Relaxed crystal structures

AlTiN2 (R-3m), relaxed in r2SCAN+rVV10:
{"group": "R-3m", "cell": {"a": 2.901, "c": 14.611}, "sites": [["Al", "3a", 0, 0, 0], ["Ti", "3b", 0, 0, 0.5], ["N", "6c", 0, 0, 0.256]]}

ScTiN2 (R-3m), relaxed in r2SCAN+rVV10:
{"group": "R-3m", "cell": {"a": 3.062, "c": 15.126}, "sites": [["Sc", "3a", 0, 0, 0], ["Ti", "3b", 0, 0, 0.5], ["N", "6c", 0, 0, 0.2454]]}

LaTiN2 (P4/nmm), relaxed in r2SCAN+rVV10:
{"group": "P4/nmm", "origin": 2, "cell": {"a": 3.831, "c": 7.763}, "sites": [["La", "2c", 0.25, 0.25, 0.8466], ["Ti", "2c", 0.25, 0.25, 0.4139], ["N", "2c", 0.25, 0.25, 0.1695], ["N", "2b", 0.75, 0.25, 0.5]]}

TiTaN2 (P63/mmc), relaxed in r2SCAN+rVV10:
{"group": "P6_3/mmc", "cell": {"a": 2.977, "c": 10.428}, "sites": [["Ti", "2a", 0, 0, 0], ["Ta", "2d", "1/3", "2/3", 0.75], ["N", "4f", "1/3", "2/3", 0.1204]]}

AlTiN2 (P4/mmm), relaxed in r2SCAN+rVV10:
{"group": "P4/mmm", "cell": {"a": 2.923, "c": 4.197}, "sites": [["Ti", "1a", 0, 0, 0], ["Al", "1d", 0.5, 0.5, 0.5], ["N", "1c", 0.5, 0.5, 0], ["N", "1b", 0, 0, 0.5]]}

AlTiN2 (P4/nmm), relaxed in r2SCAN+rVV10:
{"group": "P4/nmm", "origin": 2, "cell": {"a": 2.913, "c": 8.38}, "sites": [["Ti", "2c", 0.25, 0.25, 0.1201], ["N", "2c", 0.25, 0.25, 0.3814], ["Al", "2c", 0.25, 0.25, 0.6193], ["N", "2c", 0.25, 0.25, 0.8616]]}

ScTiN2 (P4/nmm), relaxed in r2SCAN+rVV10:
{"group": "P4/nmm", "origin": 2, "cell": {"a": 3.079, "c": 8.699}, "sites": [["Ti", "2c", 0.25, 0.25, 0.1199], ["N", "2c", 0.25, 0.25, 0.3672], ["Sc", "2c", 0.25, 0.25, 0.63], ["N", "2c", 0.25, 0.25, 0.8818]]}

LuTiN2 (P4/nmm), relaxed in r2SCAN+rVV10:
{"group": "P4/nmm", "origin": 2, "cell": {"a": 3.187, "c": 8.901}, "sites": [["Ti", "2c", 0.25, 0.25, 0.1154], ["N", "2c", 0.25, 0.25, 0.3622], ["Lu", "2c", 0.25, 0.25, 0.6349], ["N", "2c", 0.25, 0.25, 0.8881]]}
